Relaxed structures from a DFT study of the Si vacancy at the Frank partial of interstitial type in Si (Fd-3m)

They can include metastable forms and reference structures, such as a clean host or a free molecule. Learned potentials proposed many of the starting structures, and made any amorphous part.

The defect in the dipole's cell (Si623, charge -2), relaxed in r2SCAN:
623
Lattice="20.0514 -20.3168 -0.0005 20.2121 20.3168 -0.0013 0 0 15.3992" pbc="T T T"
Si 25.354 -12.393 0.02
Si 18.643 -9.758 0.021
Si 14.109 -9.155 0.01
Si 20.893 -9.01 0.038
Si 14.134 -6.762 0.045
Si 30.112 3.989 0.009
Si 30.049 6.429 0
Si 25.585 6.762 0.035
Si 18.805 9.026 0.035
Si 25.6 9.156 0
Si 21.057 9.77 0.014
Si 14.333 12.409 0.018
Si 16.607 12.989 0
Si 25.373 -10.049 0.053
Si 27.658 -9.516 0.095
Si 27.659 -7.133 0.104
Si 20.924 -6.658 0.074
Si 29.923 -6.546 0.108
Si 23.203 -5.969 0.089
Si 16.368 -5.89 0.066
Si 29.945 -4.149 0.136
Si 23.258 -3.593 0.125
Si 16.388 -3.51 0.114
Si 25.543 -2.879 0.141
Si 11.804 -2.806 0.12
Si 18.667 -2.733 0.12
Si 21.056 2.748 0.117
Si 27.968 2.771 0.097
Si 23.34 3.518 0.105
Si 16.46 3.608 0.132
Si 23.347 5.899 0.058
Si 16.503 5.985 0.093
Si 9.777 6.562 0.127
Si 18.784 6.673 0.072
Si 12.043 7.146 0.112
Si 12.04 9.528 0.092
Si 14.324 10.064 0.053
Si 25.547 -0.46 0.234
Si 18.723 -0.361 0.183
Si 21.001 0.376 0.176
Si 14.172 2.9 0.163
Si 9.756 4.164 0.174
Si 27.851 0.28 0.302
Si 14.179 0.48 0.276
Si 11.917 -0.291 0.426
Si 8.292 -1.342 1.476
Si 6.004 -1.141 1.604
Si 35.709 -1.837 1.746
Si 33.579 -0.937 1.708
Si 5.934 1.121 1.661
Si 3.82 1.951 1.747
Si 37.745 1.979 1.744
Si 22.071 18.348 1.739
Si 19.691 -19.143 1.76
Si 6.396 -4.78 1.841
Si 8.511 -3.638 1.842
Si 22.128 16.005 1.837
Si 19.923 19.163 1.761
Si 24.111 -16.066 1.875
Si 17.551 -15.994 1.853
Si 19.747 -15.202 1.865
Si 26.439 -13.254 1.943
Si 13.107 -13.122 1.887
Si 19.748 -12.868 1.904
Si 15.285 -12.188 1.901
Si 21.986 -12.139 1.922
Si 15.281 -9.84 1.932
Si 10.808 -9.574 1.896
Si 17.508 -8.998 1.95
Si 10.867 -7.197 1.89
Si 33.31 -4.72 1.897
Si 35.58 -4.167 1.875
Si 32.923 1.417 1.881
Si 31.498 3.501 1.87
Si 6.357 4.736 1.9
Si 33.388 4.899 1.872
Si 28.865 7.167 1.881
Si 22.208 9.026 1.941
Si 28.91 9.553 1.888
Si 24.441 9.874 1.92
Si 17.704 12.166 1.917
Si 24.445 12.234 1.886
Si 19.941 12.889 1.897
Si 26.632 13.207 1.866
Si 13.248 13.27 1.941
Si 19.928 15.223 1.856
Si 28.741 -10.44 2.022
Si 22.016 -9.8 1.959
Si 24.295 -9.167 1.979
Si 30.998 -7.488 2.02
Si 24.33 -6.798 2.009
Si 17.525 -6.639 1.987
Si 26.616 -6.164 2.029
Si 12.979 -6.02 1.973
Si 19.787 -5.872 2.002
Si 12.975 -3.586 2.035
Si 19.824 -3.509 2.04
Si 15.233 -2.727 2.047
Si 24.506 2.732 2.032
Si 19.899 3.53 2.037
Si 26.779 3.569 2.005
Si 19.929 5.894 1.999
Si 26.746 6.007 1.957
Si 13.111 6.211 2.041
Si 22.194 6.662 1.978
Si 15.393 6.832 2.015
Si 8.693 7.497 2.036
Si 15.413 9.196 1.98
Si 17.689 9.828 1.956
Si 10.955 10.449 2.019
Si 26.684 -3.741 2.054
Si 28.977 -3.062 2.08
Si 22.113 -2.785 2.051
Si 22.151 -0.409 2.107
Si 24.423 0.338 2.14
Si 17.58 0.427 2.115
Si 17.608 2.803 2.059
Si 10.793 3.157 2.134
Si 13.073 3.804 2.078
Si 29.049 -0.566 2.245
Si 15.312 -0.333 2.173
Si 10.872 0.719 2.428
Si 31.122 0.244 3.197
Si 8.817 -0.068 3.338
Si 34.523 1.949 3.548
Si 5.025 -1.934 3.551
Si 36.7 1.188 3.639
Si 7.137 1.593 3.581
Si 20.719 -18.344 3.688
Si 32.531 -1.588 3.67
Si 2.868 -1.163 3.654
Si 36.801 -1.125 3.66
Si 2.811 1.152 3.67
Si 30.096 4.083 3.736
Si 18.891 18.367 3.68
Si 20.823 -16.001 3.785
Si 23.042 -15.265 3.802
Si 16.482 -15.217 3.793
Si 16.431 -12.893 3.823
Si 23.075 -12.95 3.843
Si 18.643 -12.09 3.835
Si 11.952 -10.221 3.828
Si 9.715 -6.543 3.804
Si 5.188 -4.225 3.756
Si 9.736 -4.153 3.79
Si 32.253 -3.874 3.833
Si 7.441 3.877 3.821
Si 34.533 4.248 3.787
Si 30.029 6.492 3.775
Si 32.12 7.734 3.809
Si 25.6 9.156 3.845
Si 27.759 10.223 3.81
Si 21.057 12.112 3.823
Si 27.804 12.591 3.794
Si 23.274 12.913 3.807
Si 16.609 12.984 3.832
Si 23.228 15.236 3.767
Si 16.624 15.305 3.784
Si 18.847 16.023 3.775
Si 25.355 -12.391 3.868
Si 25.375 -10.046 3.902
Si 18.651 -9.748 3.872
Si 27.659 -9.513 3.942
Si 14.111 -9.149 3.86
Si 20.901 -9.002 3.888
Si 14.135 -6.758 3.896
Si 20.932 -6.65 3.922
Si 23.213 -5.962 3.937
Si 16.37 -5.887 3.916
Si 27.974 2.804 3.933
Si 23.341 3.52 3.945
Si 23.347 5.9 3.904
Si 16.503 5.985 3.942
Si 18.783 6.673 3.92
Si 25.586 6.762 3.876
Si 18.805 9.026 3.883
Si 12.04 9.529 3.941
Si 21.057 9.769 3.862
Si 14.325 10.062 3.903
Si 14.335 12.407 3.865
Si 27.66 -7.129 3.951
Si 29.92 -6.539 3.954
Si 29.941 -4.136 3.983
Si 23.267 -3.586 3.969
Si 16.389 -3.508 3.964
Si 25.559 -2.879 3.985
Si 11.803 -2.806 3.97
Si 18.668 -2.732 3.969
Si 18.723 -0.36 4.032
Si 21.002 0.376 4.021
Si 21.057 2.748 3.963
Si 14.171 2.899 4.012
Si 16.46 3.608 3.981
Si 9.755 4.164 4.024
Si 9.776 6.561 3.976
Si 12.042 7.146 3.962
Si 25.608 -0.463 4.067
Si 14.177 0.479 4.126
Si 27.904 0.296 4.156
Si 11.914 -0.291 4.276
Si 8.29 -1.341 5.327
Si 31.448 1.387 5.313
Si 6.001 -1.142 5.455
Si 5.93 1.12 5.511
Si 33.719 1.183 5.539
Si 19.688 -19.142 5.603
Si 35.851 -1.935 5.609
Si 33.756 -1.084 5.568
Si 3.817 1.951 5.597
Si 37.743 1.986 5.58
Si 22.064 18.349 5.586
Si 19.912 19.162 5.605
Si 24.111 -16.066 5.724
Si 17.564 -15.989 5.71
Si 19.757 -15.203 5.72
Si 13.081 -13.187 5.733
Si 15.262 -12.213 5.75
Si 10.805 -9.566 5.748
Si 10.864 -7.191 5.741
Si 6.396 -4.78 5.69
Si 35.629 -4.235 5.727
Si 8.511 -3.637 5.692
Si 31.221 3.666 5.717
Si 6.357 4.736 5.75
Si 33.323 4.808 5.71
Si 28.868 7.17 5.713
Si 28.91 9.555 5.729
Si 24.446 12.234 5.734
Si 19.943 12.886 5.745
Si 26.632 13.207 5.714
Si 19.931 15.219 5.703
Si 22.128 16.005 5.686
Si 26.439 -13.254 5.792
Si 19.752 -12.869 5.756
Si 21.986 -12.143 5.773
Si 15.27 -9.857 5.782
Si 22.011 -9.807 5.81
Si 24.287 -9.18 5.829
Si 17.501 -9.007 5.799
Si 17.522 -6.645 5.836
Si 12.977 -6.017 5.823
Si 33.337 -4.73 5.754
Si 26.774 3.59 5.845
Si 19.929 5.895 5.847
Si 26.744 6.021 5.804
Si 22.194 6.663 5.826
Si 22.209 9.026 5.789
Si 15.414 9.195 5.829
Si 17.689 9.829 5.803
Si 24.442 9.873 5.768
Si 17.704 12.168 5.761
Si 13.255 13.262 5.793
Si 28.741 -10.438 5.87
Si 31.001 -7.483 5.868
Si 24.313 -6.816 5.86
Si 26.593 -6.198 5.881
Si 19.787 -5.874 5.85
Si 26.637 -3.791 5.908
Si 12.973 -3.584 5.885
Si 19.825 -3.51 5.887
Si 28.914 -3.145 5.949
Si 22.117 -2.784 5.896
Si 15.232 -2.726 5.896
Si 22.164 -0.408 5.941
Si 24.506 2.74 5.87
Si 17.608 2.803 5.908
Si 19.899 3.53 5.884
Si 13.073 3.803 5.928
Si 13.111 6.21 5.89
Si 15.393 6.831 5.865
Si 8.692 7.498 5.885
Si 10.956 10.452 5.867
Si 15.31 -0.332 6.022
Si 24.447 0.344 5.969
Si 17.578 0.427 5.962
Si 10.792 3.156 5.984
Si 28.844 -0.707 6.202
Si 10.867 0.719 6.279
Si 30.875 0.079 7.137
Si 8.809 -0.066 7.191
Si 5.021 -1.937 7.402
Si 7.123 1.592 7.436
Si 20.713 -18.346 7.541
Si 32.54 -1.577 7.468
Si 2.863 -1.165 7.504
Si 36.839 -1.134 7.538
Si 2.806 1.151 7.52
Si 36.806 1.18 7.534
Si 34.663 1.96 7.49
Si 18.921 18.358 7.549
Si 20.827 -16.004 7.639
Si 16.469 -15.214 7.636
Si 5.19 -4.229 7.607
Si 9.736 -4.152 7.642
Si 29.969 4.169 7.642
Si 34.514 4.252 7.631
Si 27.804 12.59 7.643
Si 23.23 15.235 7.616
Si 18.861 16.014 7.631
Si 23.044 -15.268 7.655
Si 23.074 -12.953 7.695
Si 16.427 -12.893 7.671
Si 25.354 -12.395 7.719
Si 18.641 -12.092 7.684
Si 11.952 -10.223 7.674
Si 18.647 -9.751 7.721
Si 14.109 -9.15 7.709
Si 20.896 -9.007 7.737
Si 14.134 -6.759 7.745
Si 9.714 -6.541 7.656
Si 32.252 -3.867 7.67
Si 7.439 3.875 7.672
Si 29.992 6.552 7.655
Si 25.583 6.767 7.727
Si 32.115 7.732 7.657
Si 18.807 9.027 7.732
Si 25.598 9.16 7.696
Si 21.059 9.768 7.713
Si 27.759 10.222 7.658
Si 21.059 12.111 7.674
Si 14.338 12.402 7.719
Si 23.276 12.911 7.657
Si 16.618 12.963 7.691
Si 16.645 15.277 7.653
Si 25.372 -10.051 7.752
Si 27.657 -9.521 7.793
Si 27.656 -7.138 7.803
Si 20.924 -6.655 7.773
Si 29.92 -6.555 7.809
Si 23.204 -5.97 7.788
Si 16.369 -5.888 7.765
Si 29.939 -4.159 7.845
Si 23.251 -3.594 7.822
Si 16.388 -3.508 7.812
Si 25.538 -2.889 7.842
Si 11.802 -2.806 7.821
Si 18.667 -2.732 7.816
Si 21.056 2.75 7.81
Si 27.91 2.812 7.797
Si 23.339 3.521 7.792
Si 16.462 3.609 7.831
Si 23.347 5.902 7.753
Si 16.504 5.985 7.793
Si 9.775 6.559 7.826
Si 18.785 6.674 7.77
Si 12.041 7.143 7.81
Si 12.039 9.526 7.789
Si 14.325 10.058 7.754
Si 25.536 -0.467 7.941
Si 18.726 -0.361 7.873
Si 21.007 0.377 7.86
Si 14.172 2.9 7.862
Si 9.754 4.162 7.874
Si 14.176 0.48 7.974
Si 11.914 -0.291 8.125
Si 27.797 0.293 8.057
Si 31.375 1.352 9.136
Si 8.284 -1.342 9.177
Si 5.995 -1.142 9.306
Si 33.716 -1.105 9.412
Si 5.913 1.12 9.368
Si 33.654 1.157 9.367
Si 22.075 18.347 9.446
Si 19.721 -19.145 9.482
Si 6.396 -4.786 9.544
Si 8.508 -3.638 9.544
Si 35.827 -1.936 9.458
Si 3.793 1.947 9.46
Si 37.788 1.986 9.479
Si 31.191 3.642 9.538
Si 22.135 16.003 9.539
Si 19.928 19.16 9.473
Si 24.11 -16.072 9.577
Si 17.556 -15.988 9.555
Si 19.751 -15.203 9.567
Si 26.437 -13.257 9.643
Si 13.071 -13.198 9.579
Si 19.748 -12.871 9.606
Si 15.254 -12.221 9.598
Si 21.983 -12.146 9.622
Si 15.264 -9.863 9.631
Si 10.806 -9.57 9.599
Si 17.495 -9.012 9.649
Si 10.866 -7.194 9.591
Si 33.328 -4.727 9.6
Si 35.623 -4.239 9.573
Si 6.356 4.733 9.6
Si 33.3 4.794 9.556
Si 28.841 7.201 9.591
Si 22.21 9.026 9.642
Si 28.899 9.574 9.593
Si 24.444 9.873 9.622
Si 17.709 12.159 9.62
Si 24.446 12.233 9.587
Si 19.946 12.884 9.598
Si 26.637 13.197 9.571
Si 13.252 13.263 9.642
Si 19.939 15.216 9.56
Si 28.739 -10.444 9.721
Si 22.007 -9.811 9.66
Si 24.282 -9.186 9.679
Si 31.001 -7.498 9.719
Si 24.306 -6.823 9.71
Si 17.517 -6.65 9.686
Si 26.586 -6.208 9.731
Si 12.978 -6.018 9.673
Si 19.779 -5.88 9.701
Si 12.975 -3.585 9.735
Si 19.815 -3.516 9.738
Si 22.102 -2.79 9.749
Si 15.233 -2.726 9.745
Si 24.479 2.737 9.731
Si 19.902 3.531 9.735
Si 26.738 3.59 9.715
Si 19.931 5.897 9.698
Si 26.73 6.024 9.66
Si 13.111 6.21 9.74
Si 22.198 6.662 9.679
Si 15.394 6.83 9.715
Si 8.69 7.493 9.736
Si 15.415 9.194 9.681
Si 17.692 9.822 9.657
Si 10.956 10.441 9.717
Si 26.624 -3.802 9.759
Si 28.901 -3.161 9.8
Si 22.128 -0.413 9.798
Si 24.392 0.341 9.838
Si 17.581 0.427 9.808
Si 17.61 2.803 9.757
Si 10.793 3.156 9.834
Si 13.073 3.803 9.777
Si 15.313 -0.332 9.869
Si 28.812 -0.723 10.055
Si 10.872 0.718 10.127
Si 8.815 -0.067 11.036
Si 30.84 0.083 10.994
Si 5.022 -1.935 11.257
Si 32.508 -1.573 11.326
Si 7.133 1.592 11.278
Si 34.587 1.942 11.341
Si 20.691 -18.349 11.436
Si 2.865 -1.163 11.365
Si 36.813 -1.135 11.389
Si 2.789 1.151 11.397
Si 36.747 1.179 11.386
Si 18.902 18.362 11.4
Si 20.821 -16.007 11.489
Si 23.04 -15.271 11.504
Si 16.457 -15.223 11.482
Si 23.07 -12.956 11.545
Si 16.419 -12.901 11.518
Si 18.633 -12.098 11.533
Si 11.952 -10.232 11.525
Si 9.715 -6.544 11.507
Si 5.188 -4.227 11.459
Si 9.737 -4.154 11.491
Si 32.243 -3.866 11.519
Si 7.441 3.876 11.521
Si 29.967 4.148 11.485
Si 34.501 4.238 11.473
Si 29.994 6.535 11.503
Si 32.114 7.721 11.508
Si 27.765 10.211 11.534
Si 21.058 12.111 11.528
Si 27.807 12.582 11.506
Si 23.275 12.912 11.51
Si 16.615 12.967 11.542
Si 23.228 15.236 11.473
Si 16.641 15.282 11.503
Si 18.857 16.017 11.479
Si 25.351 -12.398 11.569
Si 25.368 -10.055 11.602
Si 18.642 -9.757 11.57
Si 27.654 -9.526 11.642
Si 14.107 -9.155 11.56
Si 20.891 -9.012 11.587
Si 14.133 -6.762 11.595
Si 20.918 -6.661 11.622
Si 23.197 -5.977 11.638
Si 16.367 -5.891 11.616
Si 27.903 2.797 11.645
Si 23.347 5.902 11.61
Si 16.504 5.984 11.643
Si 18.785 6.674 11.622
Si 25.585 6.765 11.59
Si 18.806 9.027 11.588
Si 25.6 9.157 11.553
Si 12.04 9.526 11.642
Si 21.059 9.768 11.565
Si 14.324 10.062 11.604
Si 14.336 12.408 11.57
Si 27.65 -7.146 11.653
Si 29.917 -6.569 11.654
Si 29.932 -4.181 11.688
Si 23.241 -3.601 11.671
Si 16.387 -3.51 11.664
Si 25.525 -2.902 11.693
Si 11.803 -2.806 11.67
Si 18.665 -2.734 11.669
Si 18.716 -0.361 11.728
Si 20.99 0.377 11.72
Si 21.053 2.749 11.667
Si 14.173 2.9 11.711
Si 23.337 3.522 11.658
Si 16.463 3.608 11.681
Si 9.755 4.162 11.724
Si 9.776 6.56 11.677
Si 12.042 7.144 11.661
Si 25.505 -0.481 11.787
Si 14.181 0.48 11.824
Si 27.754 0.272 11.895
Si 11.918 -0.291 11.974
Si 8.294 -1.341 13.026
Si 31.281 1.283 13.032
Si 6.006 -1.141 13.155
Si 5.937 1.12 13.212
Si 33.571 1.17 13.249
Si 35.796 -1.921 13.313
Si 33.68 -1.091 13.276
Si 3.826 1.951 13.303
Si 22.059 18.352 13.297
Si 19.906 19.164 13.326
Si 19.628 -19.141 13.359
Si 24.112 -16.066 13.426
Si 17.543 -15.999 13.401
Si 19.742 -15.212 13.415
Si 13.073 -13.213 13.43
Si 15.251 -12.227 13.447
Si 10.806 -9.575 13.449
Si 10.866 -7.198 13.441
Si 6.396 -4.779 13.392
Si 35.617 -4.226 13.419
Si 8.512 -3.637 13.392
Si 37.659 1.975 13.376
Si 31.202 3.594 13.366
Si 6.357 4.737 13.45
Si 33.3 4.774 13.406
Si 24.446 12.234 13.438
Si 19.941 12.889 13.45
Si 26.632 13.208 13.419
Si 19.926 15.222 13.414
Si 22.124 16.008 13.391
Si 26.439 -13.254 13.493
Si 19.74 -12.879 13.454
Si 21.976 -12.153 13.472
Si 15.265 -9.867 13.481
Si 22.001 -9.818 13.509
Si 24.276 -9.194 13.529
Si 17.495 -9.014 13.499
Si 17.518 -6.651 13.537
Si 12.978 -6.02 13.523
Si 33.326 -4.713 13.451
Si 19.929 5.894 13.55
Si 26.747 6.012 13.517
Si 22.194 6.662 13.531
Si 28.885 7.136 13.478
Si 22.209 9.026 13.493
Si 15.414 9.196 13.531
Si 28.918 9.532 13.461
Si 17.688 9.831 13.51
Si 24.441 9.873 13.473
Si 17.702 12.171 13.477
Si 13.25 13.274 13.493
Si 28.741 -10.439 13.572
Si 31.001 -7.49 13.572
Si 24.297 -6.834 13.56
Si 26.573 -6.221 13.581
Si 19.781 -5.879 13.552
Si 26.606 -3.825 13.608
Si 12.975 -3.586 13.585
Si 19.819 -3.515 13.59
Si 28.874 -3.197 13.629
Si 22.108 -2.787 13.603
Si 15.232 -2.726 13.596
Si 22.131 -0.41 13.649
Si 24.499 2.733 13.588
Si 17.608 2.803 13.609
Si 19.899 3.53 13.589
Si 26.77 3.581 13.58
Si 13.075 3.803 13.627
Si 13.112 6.211 13.59
Si 15.394 6.831 13.564
Si 8.693 7.497 13.586
Si 10.957 10.448 13.569
Si 15.312 -0.332 13.722
Si 24.396 0.339 13.696
Si 17.58 0.427 13.665
Si 10.794 3.157 13.684
Si 28.808 -0.787 13.82
Si 10.875 0.719 13.977
Si 8.82 -0.068 14.888
Si 30.687 0.058 14.924
Si 5.027 -1.934 15.101
Si 7.141 1.593 15.131
Si 20.721 -18.345 15.247
Si 32.435 -1.531 15.169
Si 2.87 -1.163 15.206
Si 36.788 -1.118 15.241
Si 2.813 1.151 15.222
Si 20.821 -16.002 15.336
Si 16.455 -15.24 15.329
Si 5.188 -4.225 15.307
Si 9.738 -4.154 15.34
Si 36.56 1.187 15.297
Si 34.319 1.904 15.332
Si 34.495 4.218 15.331
Si 27.805 12.59 15.347
Si 23.228 15.237 15.318
Si 18.84 16.028 15.332
Si 18.88 18.374 15.253
Si 23.04 -15.266 15.353
Si 23.073 -12.951 15.394
Si 16.414 -12.911 15.368
Si 18.63 -12.102 15.382
Si 11.952 -10.236 15.372
Si 9.715 -6.544 15.355
Si 32.256 -3.835 15.369
Si 7.442 3.878 15.371
Si 32.119 7.714 15.359
Si 27.759 10.222 15.368
Si 21.057 12.112 15.376
Si 23.274 12.913 15.357
Si 16.617 15.311 15.366
